Relaxed surfaces of KNaZnP2O7 (P21/c)

Miller indices refer to the conventional cell with roughly a = 7.5 Å, b = 7.4 Å, c = 14.8 Å, beta = 120.5°. A slab's termination, or an adsorbate's site, needn't be the most stable one. Unless it was free, the lattice is the bulk crystal's, which may come from another functional.

A (012) slab with H added as an adsorbate (1 H, 8 K, 8 Na, 56 O, 16 P and 8 Zn atoms, net moment 1 μB), relaxed in RPBE with the first 59 atoms held:
97
Lattice="7.6995 0 0 -0.4461 19.9561 0 0 0 25.3479" pbc="T T F"
K 2.879 0.372 6.965
O 7.414 1.397 7.004
O 5.874 7.574 7.06
O 3.276 11.457 7.158
K 0.426 5.97 7.274
O 2.96 13.961 7.376
O 1.13 18.111 7.459
Na 6.46 19.204 7.763
Zn 2.688 9.849 7.929
Zn 1.271 14.539 8.009
P 3.505 12.688 8.079
O 5.128 12.837 8.058
O 7.016 3.677 8.22
Na 4.873 4.567 8.179
P 7.52 2.228 8.276
P 5.302 7.816 8.436
O 0.81 9.76 8.369
O -0.165 13.353 8.37
O 4.246 18.775 8.378
O 1.495 2.27 8.518
O 3.87 8.476 8.513
O 2.455 4.63 8.921
P 1.089 17.589 8.881
O 3.901 2.556 9.049
P 6.151 13.609 9.069
O 5.758 15.094 9.052
O 1.469 16.102 9.103
O 5.217 6.559 9.32
O 6.236 8.962 9.265
P 2.508 3.182 9.415
O 7.004 1.447 9.535
O 0.63 7.468 9.546
P 0.159 8.922 9.516
O 2.994 12.503 9.527
O -0.281 17.922 9.537
P 3.785 18.567 9.809
O 2.137 18.423 9.857
Na 2.847 6.747 9.967
Na 0.78 11.932 10.191
Zn 5.165 1.64 10.308
Zn 6.161 16.567 10.263
O 6.116 12.925 10.43
O 4.322 17.309 10.555
O 4.013 19.798 10.735
O 2.14 2.939 10.9
O 0.387 9.68 10.857
K 6.839 5.417 11.036
K 4.487 10.7 11.371
K 2.767 14.892 11.477
K 0.86 0.219 11.812
O 5.56 2.697 11.947
O 6.867 15.912 11.991
O 3.24 5.794 12.113
O 2.931 8.283 12.293
O 1.137 12.667 12.418
Zn 2.535 3.996 12.539
Zn 1.092 9.025 12.584
Na 6.473 13.66 12.657
Na 4.407 18.845 12.881
P 3.441 7.023 13.052
O 5.088 7.154 13.077
O 7.484 7.703 13.24
O 6.634 18.21 13.162
O 0.71 4.149 13.338
P 7.082 16.752 13.279
P 5.167 2.445 13.428
O 4.278 13.09 13.414
O 1.054 16.767 13.408
O 3.789 3.093 13.805
O 5.727 9.508 13.849
O 1.54 10.499 13.777
P 1.106 11.976 13.781
O 5.159 0.985 13.899
P 6.158 8.025 13.997
O 3.428 17.173 14.085
O 6.199 3.315 14.339
O 7.404 12.193 14.45
O 2.939 6.807 14.47
O 6.562 15.968 14.49
O 0.669 1.903 14.613
P 0.178 3.357 14.581
P 2.004 17.435 14.57
O 2.099 12.747 14.82
P 3.704 13.109 14.84
O 1.612 18.89 14.783
Na 2.824 1.118 14.874
Zn 5.844 11.16 14.869
Na 0.743 6.361 15.075
O 6.204 7.462 15.406
O 3.684 14.491 15.54
Zn 4.872 16.134 15.618
K 6.705 19.545 15.556
O 4.381 12.014 15.733
O 0.282 4.174 15.86
K 4.817 5.291 15.87
H 2.13 15.742 15.908
O 1.695 16.63 15.921

A (012) slab with H added as an adsorbate (1 H, 8 K, 8 Na, 56 O, 16 P and 8 Zn atoms, net moment 1 μB), relaxed in RPBE with the first 59 atoms held:
97
Lattice="7.6995 0 0 -0.4461 19.9561 0 0 0 25.3479" pbc="T T F"
K 2.879 0.372 6.965
O 7.414 1.397 7.004
O 5.874 7.574 7.06
O 3.276 11.457 7.158
K 0.426 5.97 7.274
O 2.96 13.961 7.376
O 1.13 18.111 7.459
Na 6.46 19.204 7.763
Zn 2.688 9.849 7.929
Zn 1.271 14.539 8.009
P 3.505 12.688 8.079
O 5.128 12.837 8.058
O 7.016 3.677 8.22
Na 4.873 4.567 8.179
P 7.52 2.228 8.276
P 5.302 7.816 8.436
O 0.81 9.76 8.369
O -0.165 13.353 8.37
O 4.246 18.775 8.378
O 1.495 2.27 8.518
O 3.87 8.476 8.513
O 2.455 4.63 8.921
P 1.089 17.589 8.881
O 3.901 2.556 9.049
P 6.151 13.609 9.069
O 5.758 15.094 9.052
O 1.469 16.102 9.103
O 5.217 6.559 9.32
O 6.236 8.962 9.265
P 2.508 3.182 9.415
O 7.004 1.447 9.535
O 0.63 7.468 9.546
P 0.159 8.922 9.516
O 2.994 12.503 9.527
O -0.281 17.922 9.537
P 3.785 18.567 9.809
O 2.137 18.423 9.857
Na 2.847 6.747 9.967
Na 0.78 11.932 10.191
Zn 5.165 1.64 10.308
Zn 6.161 16.567 10.263
O 6.116 12.925 10.43
O 4.322 17.309 10.555
O 4.013 19.798 10.735
O 2.14 2.939 10.9
O 0.387 9.68 10.857
K 6.839 5.417 11.036
K 4.487 10.7 11.371
K 2.767 14.892 11.477
K 0.86 0.219 11.812
O 5.56 2.697 11.947
O 6.867 15.912 11.991
O 3.24 5.794 12.113
O 2.931 8.283 12.293
O 1.137 12.667 12.418
Zn 2.535 3.996 12.539
Zn 1.092 9.025 12.584
Na 6.473 13.66 12.657
Na 4.407 18.845 12.881
P 3.469 7.025 13.044
O 5.109 7.139 13.007
O -0.162 7.618 13.15
O 6.607 18.172 13.238
P 7.07 16.722 13.311
P 5.201 2.45 13.436
O 0.746 4.146 13.381
O 0.985 16.663 13.572
O 2.042 19.04 13.601
O 4.141 13.846 13.718
O 3.812 3.083 13.804
O 1.517 10.528 13.803
P 0.987 11.966 13.763
O 5.239 0.995 13.918
P 6.223 7.96 13.938
O 5.855 9.452 13.854
O 6.225 3.341 14.336
O 7.296 12.19 14.376
O 3.333 17.077 14.403
O 2.99 6.817 14.47
O 6.418 15.918 14.489
P 1.917 17.769 14.454
O 0.675 1.886 14.628
P 0.198 3.346 14.611
Na 2.844 1.099 14.684
Zn 4.526 15.637 14.683
O 1.999 12.841 14.839
P 3.579 12.983 14.892
Na 0.782 6.315 15.038
O 4.293 11.712 15.201
O 6.278 7.321 15.317
Zn 6.207 10.725 15.48
K 6.777 19.633 15.577
O 1.313 17.962 15.823
O 0.311 4.139 15.902
K 4.809 5.279 15.881
O 3.735 14.116 16.129
H 2.914 14.214 16.642

A (012) slab (8 K, 8 Na, 56 O, 16 P and 8 Zn atoms), relaxed in RPBE with the first 59 atoms held:
96
Lattice="7.6995 0 0 -0.4461 19.9561 0 0 0 25.3479" pbc="T T F"
K 2.879 0.372 6.965
O 7.414 1.397 7.004
O 5.874 7.574 7.06
O 3.276 11.457 7.158
K 0.426 5.97 7.274
O 2.96 13.961 7.376
O 1.13 18.111 7.459
Na 6.46 19.204 7.763
Zn 2.688 9.849 7.929
Zn 1.271 14.539 8.009
P 3.505 12.688 8.079
O 5.128 12.837 8.058
O 7.016 3.677 8.22
Na 4.873 4.567 8.179
P 7.52 2.228 8.276
P 5.302 7.816 8.436
O 0.81 9.76 8.369
O -0.165 13.353 8.37
O 4.246 18.775 8.378
O 1.495 2.27 8.518
O 3.87 8.476 8.513
O 2.455 4.63 8.921
P 1.089 17.589 8.881
O 3.901 2.556 9.049
P 6.151 13.609 9.069
O 5.758 15.094 9.052
O 1.469 16.102 9.103
O 5.217 6.559 9.32
O 6.236 8.962 9.265
P 2.508 3.182 9.415
O 7.004 1.447 9.535
O 0.63 7.468 9.546
P 0.159 8.922 9.516
O 2.994 12.503 9.527
O -0.281 17.922 9.537
P 3.785 18.567 9.809
O 2.137 18.423 9.857
Na 2.847 6.747 9.967
Na 0.78 11.932 10.191
Zn 5.165 1.64 10.308
Zn 6.161 16.567 10.263
O 6.116 12.925 10.43
O 4.322 17.309 10.555
O 4.013 19.798 10.735
O 2.14 2.939 10.9
O 0.387 9.68 10.857
K 6.839 5.417 11.036
K 4.487 10.7 11.371
K 2.767 14.892 11.477
K 0.86 0.219 11.812
O 5.56 2.697 11.947
O 6.867 15.912 11.991
O 3.24 5.794 12.113
O 2.931 8.283 12.293
O 1.137 12.667 12.418
Zn 2.535 3.996 12.539
Zn 1.092 9.025 12.584
Na 6.473 13.66 12.657
Na 4.407 18.845 12.881
P 3.453 7.022 13.045
O 5.106 7.138 13.035
O 7.523 7.633 13.184
O 6.609 18.2 13.205
P 7.051 16.743 13.303
P 5.196 2.457 13.436
O 0.754 4.178 13.402
O 4.266 13.202 13.464
O 2.037 19.064 13.541
O 0.967 16.684 13.587
O 5.818 9.485 13.719
O 3.803 3.083 13.801
O 1.509 10.499 13.791
P 1.096 11.979 13.781
O 5.25 1.012 13.935
P 6.199 7.993 13.927
O 6.213 3.375 14.32
O 3.343 17.111 14.336
P 1.926 17.803 14.417
O 2.981 6.821 14.474
O 7.396 12.216 14.455
O 6.369 15.962 14.474
P 0.177 3.402 14.635
Na 2.829 1.083 14.699
O 0.674 1.954 14.717
Zn 5.938 11.05 14.839
O 2.095 12.75 14.824
P 3.715 12.946 14.879
Zn 4.511 15.728 14.952
Na 0.785 6.363 15.064
O 6.231 7.495 15.359
O 4.286 11.66 15.544
K 6.796 19.608 15.59
O 3.893 14.166 15.826
O 1.357 18.05 15.794
O 0.226 4.245 15.903
K 4.876 5.291 15.881

A (012) slab (12 K, 12 Na, 84 O, 24 P and 12 Zn atoms), relaxed in r2SCAN:
144
Lattice="7.4313 0 0 0.1496 19.1885 0 0 0 29.8097" pbc="T T F"
K 2.483 0.323 8.021
O 3.505 10.995 8.049
O 7.251 1.387 8.113
O 5.659 6.946 8.429
K 0.623 5.845 8.457
O 3.141 13.465 8.545
O 1.29 17.441 8.766
P 3.698 12.133 9.048
Na 6.606 18.628 9.014
O 5.284 12.338 9.15
Zn 2.788 9.645 9.171
O 6.866 3.644 9.328
Na 4.85 4.628 9.275
Zn 1.625 14.162 9.346
P 7.347 2.217 9.363
O 1.551 2.257 9.605
O 0.957 9.443 9.636
O 0.155 13.045 9.605
O 4.45 18.29 9.619
P 5.154 7.452 9.746
O 3.769 8.141 9.705
O 2.426 4.62 9.976
O 3.914 2.643 10.164
P 6.184 13.104 10.237
P 1.32 17.069 10.214
O 6.11 8.665 10.307
O 5.63 14.516 10.34
O 3.144 11.708 10.411
P 2.514 3.201 10.476
O 1.77 15.631 10.509
O 6.799 1.429 10.582
P 0.237 8.605 10.702
O 5.087 6.372 10.802
O 0.687 7.176 10.792
O 7.417 17.395 10.899
O 2.343 18.03 11.022
P 3.969 18.116 11.028
Na 2.82 6.54 11.196
Na 0.982 11.473 11.282
Zn 5.069 1.716 11.41
Zn 6.158 16.014 11.403
O 6.172 12.323 11.525
O 4.436 16.855 11.762
O 4.077 0.13 11.944
O 2.093 2.969 11.924
O 0.307 9.369 12.039
K 6.808 5.164 12.323
K 4.767 10.228 12.525
K 3.19 14.355 12.662
K 0.676 0.359 12.949
O 6.977 15.271 12.996
O 5.524 2.631 13.081
O 3.251 5.562 13.218
O 3.066 8.024 13.256
O 1.456 12.214 13.419
Zn 2.531 3.83 13.586
Zn 1.254 8.697 13.6
Na 6.586 13.107 13.644
Na 4.737 18.168 13.913
O 5.166 6.865 14.032
P 3.548 6.801 14.056
O 4.498 12.444 14.327
P 7.302 16.01 14.293
O 0.756 4.056 14.355
O 0.125 7.307 14.36
O 1.494 15.944 14.358
O 6.862 17.441 14.36
P 5.087 2.364 14.521
P 1.377 11.584 14.782
O 2.451 18.256 14.844
O 3.724 2.995 14.853
O 1.724 10.1 14.856
O 5.13 0.933 14.966
P 6.204 7.604 15.028
O 5.857 9.089 14.954
O 3.857 16.193 14.957
P 2.494 16.824 15.289
O 0.719 1.747 15.449
O 7.456 11.882 15.45
P 0.279 3.179 15.516
O 6.087 3.244 15.452
O 3.083 6.745 15.482
O 6.825 15.133 15.455
O 2.414 12.323 15.778
P 4.033 12.388 15.754
Na 2.844 1.02 15.897
Na 0.995 6.082 16.165
Zn 6.327 10.491 16.21
Zn 5.05 15.358 16.223
O 6.125 6.975 16.391
O 4.514 11.164 16.553
O 4.33 13.627 16.592
O 2.057 16.557 16.729
O 0.604 3.918 16.814
K 6.905 18.83 16.86
K 4.391 4.834 17.147
K 2.814 8.961 17.285
K 0.773 14.024 17.486
O 7.274 9.82 17.77
O 5.488 16.219 17.886
O 3.504 19.059 17.866
O 3.144 2.333 18.047
O 1.409 6.865 18.284
Zn 1.423 3.174 18.407
Zn 2.512 17.473 18.4
Na 6.599 7.715 18.528
Na 4.761 12.648 18.613
P 3.612 1.072 18.782
O 5.238 1.158 18.788
O 0.164 1.794 18.911
O 6.894 12.013 19.018
O 2.494 12.817 19.008
P 7.344 10.584 19.108
O 0.782 17.76 19.228
O 5.81 3.557 19.301
P 5.066 15.987 19.334
O 4.437 7.481 19.398
O 1.951 4.673 19.47
O 1.47 10.523 19.503
P 6.261 2.12 19.595
P 1.397 6.085 19.572
O 3.667 16.545 19.646
O 5.155 14.568 19.834
O 3.812 11.048 20.105
P 2.426 11.737 20.064
O 3.131 0.899 20.191
O 7.426 6.143 20.205
O 6.624 9.746 20.174
O 6.03 16.931 20.205
P 0.234 16.972 20.446
Zn 5.956 5.026 20.464
Na 2.731 14.561 20.535
O 0.715 15.545 20.481
Zn 4.793 9.543 20.639
O 2.297 6.851 20.66
Na 0.975 0.561 20.796
P 3.883 7.055 20.762
O 6.291 1.747 21.044
O 4.44 5.724 21.265
O 1.922 12.242 21.381
K 6.958 13.344 21.353
O 0.33 17.801 21.697
O 4.076 8.194 21.76
K 5.098 18.865 21.789

A (11-2) slab (12 K, 12 Na, 84 O, 24 P and 12 Zn atoms), relaxed in r2SCAN:
144
Lattice="10.4012 0 0 -4.985 13.5824 0 0 0 29.9966" pbc="T T F"
O 6.113 0.683 8.232
K -3.441 11.973 8.177
O 1.469 4.571 8.404
O 6.481 9.155 8.356
O 3.813 1.701 8.743
Na 1.747 2.223 8.725
O 4.417 11.904 8.714
K 0.925 7.921 8.836
Na -1.638 5.507 8.935
O -1.774 7.809 8.881
P 5.226 1.515 9.174
O 5.871 2.997 9.3
P -2.846 8.717 9.371
Zn 4.93 8.722 9.447
O -0.29 11.568 9.414
O 3.694 7.286 9.494
Zn 1.229 12.795 9.492
O -2.225 10.133 9.838
O 8.296 3.289 9.918
P 1.274 4.756 9.875
O 6.746 5.205 9.986
O 1.191 0.275 10.053
P 4.005 11.574 10.099
O 0.204 5.762 10.239
P 6.873 3.703 10.323
O 4.066 10.078 10.468
P -0.827 10.642 10.5
O 5.353 0.819 10.556
O 1.115 3.399 10.599
O 2.684 5.26 10.565
O 6.744 8.222 10.602
O 2.62 12.066 10.559
O 0.043 9.466 10.827
P 3.287 6.702 10.862
Zn -0.679 2.965 11.176
O 5.054 12.183 11.181
P 0.339 0.058 11.276
Na 3.314 0.13 11.338
Zn 6.38 6.442 11.393
O 9.61 1.051 11.512
O 2.278 7.557 11.583
O 6.487 3.389 11.743
Na 2.141 9.84 11.714
O -1.282 11.429 11.739
O 4.486 6.419 11.773
K -0.373 7.194 12.394
O -3.772 13.473 12.531
K 6.966 0.668 12.66
K 3.702 3.498 12.65
O -0.875 4.062 12.77
O 7.361 6.497 13.066
K 6.057 10.424 13.217
O 4.028 0.821 13.441
O 1.236 10.973 13.535
Na 3.579 7.643 13.625
Zn -0.685 11.011 13.55
Na 7.422 4.037 13.713
O 1.07 2.909 13.947
O 3.466 9.934 13.865
Zn 0.904 0.991 14.094
P -0.054 3.937 14.052
O 0.709 5.371 14.136
O -1.463 9.306 14.083
P 6.744 6.85 14.428
O 5.694 7.918 14.402
P 2.407 10.79 14.497
O 3.172 5.431 14.62
O 2.951 12.311 14.666
P 3.708 0.241 14.782
O 6.484 2.287 14.754
O 9.586 0.544 14.875
O -1.194 12.294 14.892
O 6.342 5.547 15.122
O 1.736 7.38 15.105
O -0.957 3.805 15.242
P 1.818 5.85 15.215
O -2.409 7.363 15.331
O 2.355 0.661 15.377
P -1.866 8.884 15.5
O 5.248 11.756 15.594
P 4.199 12.824 15.568
O 4.818 0.721 15.861
P 5.581 2.154 15.944
Zn 4.623 5.1 15.902
O 2.005 10.368 15.914
O 4.456 3.183 16.05
O -2.924 9.74 16.132
Na 8.506 2.054 16.284
Zn 1.226 8.663 16.446
Na -3.037 12.031 16.372
O -0.695 8.701 16.462
O 1.499 5.27 16.556
K 4.885 9.25 16.779
O 3.582 13.177 16.931
O 6.402 2.03 17.227
K 1.825 2.593 17.346
K -1.439 5.424 17.337
O 4.314 6.201 17.465
K 0.915 12.48 17.603
O -3.944 13.255 18.224
O -0.96 2.703 18.253
O 1.824 8.245 18.258
Na -1.6 9.834 18.282
O -1.737 12.116 18.414
O 6.318 5.041 18.484
Zn 4.563 13.232 18.604
Na 2.213 5.961 18.658
P 5.188 6.033 18.721
Zn 6.206 3.126 18.821
O 5.889 7.491 18.815
P -2.745 12.972 19.135
O 0.498 10.208 19.17
O 2.843 0.832 19.431
O 4.412 2.692 19.398
O 0.173 5.272 19.441
O -2.078 7.608 19.438
O 4.199 11.452 19.395
P 1.368 9.032 19.496
O 6.877 9.596 19.529
P 9.055 2.389 19.673
O 5.323 0.329 19.758
O 4.335 5.816 19.944
P 6.938 8.1 19.897
O 9.182 0.887 20.01
P 4.253 1.335 20.122
O 7.632 2.802 20.079
O 2.766 9.541 20.159
Zn -0.687 6.879 20.505
Zn 6.012 10.952 20.549
O -3.152 12.388 20.503
O 0.832 8.106 20.583
P 3.388 10.957 20.625
O -0.345 3.094 20.697
P 0.301 4.577 20.823
Na 7.164 0.585 21.062
O 2.315 11.865 21.116
K -0.383 11.753 21.161
Na 3.78 3.868 21.271
O 1.714 4.391 21.253
O 6.526 7.77 21.282
O 4.058 1.52 21.593
O 4.462 10.519 21.64
O -0.587 5.409 21.764
K 3.983 7.701 21.82

A (11-2) slab (20 K, 20 Na, 140 O, 40 P and 20 Zn atoms), relaxed in r2SCAN:
240
Lattice="10.4012 0 0 -4.985 13.5824 0 0 0 39.5698" pbc="T T F"
O 6.069 0.726 8.234
K -3.376 12.017 8.152
O 6.491 9.115 8.281
O 1.351 4.593 8.467
O 4.483 11.965 8.651
O 3.79 1.78 8.761
Na 1.71 2.248 8.773
O -1.774 7.769 8.845
K 0.911 7.872 8.838
Na -1.61 5.472 8.957
P 5.198 1.562 9.188
O 5.871 3.031 9.328
P -2.842 8.695 9.309
Zn 4.939 8.72 9.375
O 3.714 7.274 9.457
O -0.341 11.656 9.47
Zn 1.214 12.84 9.49
O -2.209 10.12 9.728
P 1.234 4.775 9.949
O 8.293 3.273 9.978
O 6.776 5.215 10.023
P 4.036 11.605 10.016
O 1.217 0.296 10.068
O 4.065 10.099 10.348
P 6.873 3.714 10.366
O 0.174 5.77 10.357
P -0.868 10.645 10.482
O 2.654 12.106 10.468
O 5.325 0.855 10.564
O 2.676 5.283 10.563
O 6.746 8.241 10.555
O 1.119 3.417 10.681
P 3.298 6.725 10.836
O 0.04 9.488 10.774
O 5.074 12.172 11.137
Zn -0.682 2.95 11.235
P 0.352 0.047 11.275
Na 3.325 0.081 11.362
Zn 6.394 6.482 11.396
O 9.618 1.03 11.523
O 2.294 7.601 11.535
Na 2.149 9.885 11.608
O -1.405 11.34 11.744
O 6.463 3.404 11.781
O 4.492 6.446 11.756
K -0.338 7.262 12.451
O -3.769 13.441 12.537
K 3.642 3.494 12.586
K 6.928 0.697 12.674
O -0.912 3.98 12.866
O 7.376 6.558 13.063
K 6.039 10.444 13.193
O 1.236 11.208 13.308
O 4.064 0.833 13.466
Zn -0.672 11.015 13.531
Na 3.607 7.701 13.589
Na 7.4 4.021 13.759
O 3.365 9.984 13.758
O 1.11 2.903 13.977
Zn 0.946 0.981 14.092
P -0.031 3.909 14.111
O 0.715 5.356 14.118
O -1.358 9.299 14.154
P 2.343 10.925 14.33
P 6.756 6.881 14.432
O 5.712 7.956 14.425
O 3.006 12.389 14.523
O 3.173 5.429 14.645
P 3.724 0.232 14.796
O 9.637 0.582 14.894
O 6.533 2.28 14.903
O 1.732 7.424 14.946
O -1.21 12.284 14.872
O 6.343 5.562 15.091
P 1.811 5.908 15.173
O -2.391 7.356 15.347
O 2.378 0.666 15.391
O -0.866 3.795 15.353
O 5.253 11.756 15.538
P 4.212 12.835 15.508
P -1.795 8.854 15.554
O 1.799 10.547 15.705
O 4.831 0.674 15.897
Zn 4.647 5.06 15.877
P 5.586 2.099 16.053
O 4.485 3.152 16.173
O -2.83 9.721 16.207
Na 8.497 2.027 16.318
Zn 1.283 8.766 16.263
Na -3.02 11.998 16.357
O -0.624 8.598 16.507
O 1.461 5.436 16.551
K 4.914 9.288 16.921
O 3.552 13.138 16.86
K 1.697 2.667 17.314
O 6.359 1.904 17.366
K -1.333 5.473 17.437
O 4.464 6.148 17.464
O 2.316 8.586 17.904
K 0.951 12.453 17.871
O -3.938 13.264 18.15
O 9.38 2.724 18.303
Na -1.488 9.78 18.353
Na 2.364 6.051 18.535
O -1.776 12.05 18.48
Zn 4.588 12.963 18.509
O 6.394 4.96 18.624
P 5.283 6.003 18.752
O 6.043 7.434 18.823
Zn 6.217 3.05 18.914
O 4.042 11.191 19.071
P -2.785 12.964 19.116
O 0.622 9.956 19.247
O 2.863 0.845 19.325
P 1.663 8.876 19.263
O -1.91 7.46 19.378
O 1.359 4.299 19.623
P 9.013 2.209 19.662
O 4.517 2.616 19.709
O -3.321 9.464 19.734
O 9.065 0.688 19.836
O 4.386 5.854 19.947
O 1.227 7.537 19.861
P 7.133 7.943 19.908
O 7.654 2.693 20.191
O 2.881 9.307 20.245
O 5.122 0.196 20.323
P 4.081 1.276 20.306
P 3.544 10.771 20.454
O -3.283 12.544 20.499
O -0.299 2.718 20.747
Zn -0.473 7.102 20.655
P 0.461 4.149 20.818
O -0.65 5.193 20.946
Na 3.38 4.101 21.035
Zn -3.828 10.772 21.06
O 2.535 11.685 21.09
Na 7.232 0.372 21.217
O 6.766 7.428 21.267
O 4.698 10.471 21.42
O 3.428 1.566 21.666
K -0.192 11.281 21.699
O 1.28 4.004 22.106
K 7.077 4.679 22.133
O -0.614 8.248 22.204
K 4.047 7.485 22.256
K 0.83 0.865 22.649
O -2.793 10.597 22.71
O 4.283 4.716 23.019
O 6.368 1.555 23.062
Na 3.779 11.737 23.213
Zn 4.462 1.387 23.307
Na -2.752 8.126 23.251
O 8.574 0.431 23.362
O 1.259 7 23.396
P 0.158 8.054 23.517
Zn 1.097 5.092 23.693
O 0.913 9.479 23.672
O -1.04 13.188 23.864
P 7.539 1.299 24.015
O 5.908 11.979 24.032
P -3.453 10.899 24.062
O 8.135 2.797 24.223
O 6.61 6.358 24.217
O 3.366 9.486 24.179
P 3.933 4.244 24.397
O -0.599 4.591 24.479
O 4.012 2.729 24.623
O -0.789 7.873 24.667
O 6.509 9.57 24.676
O 1.969 11.451 24.698
P 2.02 9.921 24.774
O 2.571 4.724 24.925
O -2.247 11.346 25.047
O 0.032 2.197 25.145
P -1.012 3.271 25.138
P -1.584 12.81 25.239
O 7.103 0.854 25.416
O 5.029 4.797 25.451
P 5.775 6.243 25.459
Zn 4.799 9.172 25.478
O 4.634 7.249 25.592
O 2.379 0.169 25.812
Na -1.656 6.131 25.811
Na 2.137 2.452 25.981
Zn 1.431 12.72 26.038
O 1.681 9.319 26.103
O -0.477 12.527 26.261
K 5.122 13.291 26.377
O 8.769 3.595 26.506
O 6.656 6.173 26.703
K -1.184 9.456 26.895
K 2.102 6.658 26.984
O 4.528 10.294 27.033
K 6.082 2.89 27.119
O 1.252 3.707 27.814
O -0.719 6.749 27.789
O 2.164 12.395 27.826
Na 3.595 0.267 27.962
O 3.45 2.551 28.035
O 6.528 9.122 28.047
Zn -0.65 3.67 28.174
Na 2.419 10.072 28.208
Zn 6.426 7.202 28.334
P 5.393 10.106 28.294
O 6.086 11.563 28.433
P 2.446 3.427 28.734
O 5.705 0.665 28.796
O 4.625 6.735 28.889
O 9.4 1.911 29.015
O 3.068 4.87 29.007
O 0.419 9.297 29.005
O -1.894 11.629 29.102
P 1.627 13.09 29.088
O 1.679 0.053 29.222
O 5.571 4.382 29.213
P -1.129 6.439 29.204
O -1.032 4.937 29.546
O 4.527 9.857 29.502
P 4.51 5.378 29.621
O 7.853 6.88 29.592
P -3.277 12.129 29.553
O 7.954 0.032 29.842
O 2.03 2.878 30.113
Zn -0.455 10.895 30.079
O 1.1 12.078 30.1
Zn 0.806 1.433 30.195
O -0.127 7.121 30.242
P 8.586 1.457 30.261
P 0.546 8.59 30.382
Na 7.354 4.68 30.613
K 4.833 2.28 30.732
O 7.518 2.384 30.724
Na 4.034 7.905 30.796
O 1.954 8.373 30.809
O -3.724 11.77 30.919
O 4.393 5.56 31.103
O 9.654 1.037 31.289
O -0.325 9.426 31.336
K 4.135 11.718 31.418

A (10-2) slab (12 K, 12 Na, 84 O, 24 P and 12 Zn atoms), relaxed in r2SCAN:
144
Lattice="7.2775 0 0 0 14.6225 0 0 0 34.1521" pbc="T T F"
O 0.922 2.457 8.214
O 3.528 2.489 8.186
O 0.11 9.8 8.186
O 2.716 9.768 8.214
K 5.817 1.166 8.736
K 5.099 8.478 8.736
P 2.258 2.401 8.966
O 0.703 6.134 9.018
P 1.381 9.713 8.966
O 2.935 13.445 9.018
Zn 0.482 4.245 9.216
Na 3.979 4.633 9.205
Zn 3.156 11.556 9.216
Na 6.938 11.945 9.205
O 3.148 6.69 9.586
O 0.491 14.001 9.586
O 5.993 3.842 9.839
O 4.923 11.153 9.839
O 2.338 1.088 9.904
P 1.695 6.852 9.945
O 1.301 8.4 9.904
P 1.944 14.163 9.945
O 2.148 3.538 10.023
O 1.491 10.849 10.023
P 5.769 3.609 11.349
P 5.147 10.92 11.349
O 5.757 1.993 11.424
O 1.461 6.496 11.421
O 5.159 9.305 11.424
O 2.178 13.807 11.421
O 4.454 4.146 11.798
O 6.463 11.457 11.798
O 6.975 4.062 12.164
Na 3.534 6.116 12.24
O 5.696 7.04 12.186
O 3.941 11.373 12.164
Na 0.105 13.427 12.24
O 5.22 14.351 12.186
Zn 7.262 5.964 12.527
Zn 3.654 13.275 12.527
K 2.19 2.822 12.683
K 1.449 10.133 12.683
P 5.627 1.085 12.764
P 5.289 8.396 12.764
O 7.061 0.971 13.302
O 3.855 8.282 13.302
O 4.648 1.726 13.698
O 6.268 9.037 13.698
O 2.668 5.213 14.172
O 0.971 12.524 14.172
O 0.218 5.873 14.459
O 3.421 13.184 14.459
K 5.167 4.206 15.104
P 1.625 5.804 15.071
K 5.749 11.517 15.104
P 2.014 13.115 15.071
Zn 0.115 0.899 15.226
Zn 3.524 8.211 15.226
Na 3.808 0.803 15.598
O 1.946 7.185 15.648
Na 7.108 8.114 15.598
O 1.693 14.496 15.648
O 0.419 2.751 15.707
O 3.219 10.062 15.707
O 4.973 7.276 16.089
O 5.943 14.587 16.089
O 2.942 2.833 16.173
O 0.697 10.144 16.173
O 1.478 4.905 16.41
O 2.161 12.216 16.41
P 1.567 3.293 16.561
P 2.072 10.605 16.561
P 5.206 7.082 17.592
P 5.711 14.394 17.592
O 5.116 5.471 17.742
O 5.8 12.782 17.742
O 4.335 0.232 17.979
O 6.581 7.543 17.979
O 1.335 3.1 18.064
O 2.304 10.411 18.064
O 6.858 0.314 18.446
O 4.058 7.625 18.446
O 5.584 3.191 18.504
O 5.332 10.502 18.504
Na 3.469 2.262 18.554
Na 0.169 9.573 18.554
Zn 7.163 2.165 18.927
Zn 3.753 9.476 18.927
K 1.528 6.17 19.049
K 2.11 13.481 19.049
P 5.264 4.572 19.081
P 5.652 11.883 19.081
O 3.857 4.503 19.693
O 7.059 11.814 19.693
O 6.307 5.163 19.98
O 4.609 12.474 19.98
O 2.63 1.339 20.454
O 1.009 8.65 20.454
O 0.216 2.094 20.85
O 3.423 9.405 20.85
P 1.65 1.98 21.389
P 1.988 9.291 21.389
K 5.088 0.243 21.469
K 5.828 7.554 21.469
Zn 3.623 4.412 21.625
Zn 0.015 11.723 21.625
Na 7.173 4.26 21.912
Na 3.743 11.571 21.912
O 2.058 3.336 21.966
O 3.337 6.314 21.988
O 1.581 10.647 21.966
O 0.302 13.625 21.988
O 0.815 6.23 22.354
O 2.824 13.541 22.354
O 1.52 1.071 22.729
O 5.099 3.88 22.731
O 2.119 8.382 22.729
O 5.817 11.191 22.731
P 2.13 6.767 22.803
P 1.508 14.079 22.803
O 5.787 6.838 24.129
O 5.129 14.149 24.129
O 4.939 1.976 24.249
P 5.334 3.524 24.207
O 5.977 9.287 24.249
P 5.583 10.835 24.207
O 2.354 6.534 24.313
O 1.285 13.845 24.313
O 6.786 3.686 24.566
O 4.13 10.997 24.566
Na 0.34 5.742 24.947
Zn 4.121 6.131 24.936
Na 3.299 13.054 24.947
Zn 6.795 13.442 24.936
O 4.342 4.242 25.134
O 6.574 11.553 25.134
P 5.019 0.663 25.186
P 5.897 7.974 25.186
K 1.46 1.898 25.416
K 2.178 9.209 25.416
O 6.355 0.608 25.938
O 4.561 7.919 25.938
O 3.749 0.576 25.967
O 7.167 7.887 25.967
